Relaxed structures from a DFT study of a free-standing (100) film of 8 cation layers cut from body-centred tetragonal (P42/mnm) ZnO; indexed on a 5.5 × 5.5 × 3.3 Å cell, bare

They can include metastable forms, forms that only their symmetry keeps from distorting, and reference structures, such as a clean host or a free molecule. Many lattices were held, and may come from another functional. Learned potentials proposed many of the starting structures, and made any amorphous part.

A film (16 O and 16 Zn atoms), relaxed in r2SCAN+rVV10:
32
Lattice="3.2543 0 0 0 5.4922 0 0 0 33.8" pbc="T T F"
O 1.607 4.481 6.991
Zn 1.605 0.807 7.305
Zn 3.234 3.721 7.583
O 3.233 1.727 7.682
Zn 3.237 1.826 9.736
O 3.238 3.781 9.673
O 1.61 1.029 10.404
Zn 1.611 4.514 10.391
Zn 1.623 1.009 12.421
O 1.624 4.505 12.41
O 3.25 1.76 13.148
Zn 3.251 3.767 13.146
Zn 0.008 1.768 15.157
O 0.009 3.773 15.155
O 1.635 1.026 15.895
Zn 1.636 4.512 15.896
Zn 1.643 1.018 17.903
O 1.643 4.503 17.903
O 0.015 1.755 18.644
Zn 0.016 3.76 18.64
O 0.018 3.764 20.648
Zn 0.018 1.759 20.654
O 1.645 1.017 21.391
Zn 1.645 4.514 21.373
Zn 1.646 0.989 23.412
O 1.645 4.476 23.39
O 0.018 1.722 24.129
Zn 0.018 3.674 24.056
O 0.016 3.788 26.111
Zn 0.015 1.796 26.22
Zn 1.644 4.708 26.487
O 1.642 1.033 26.809
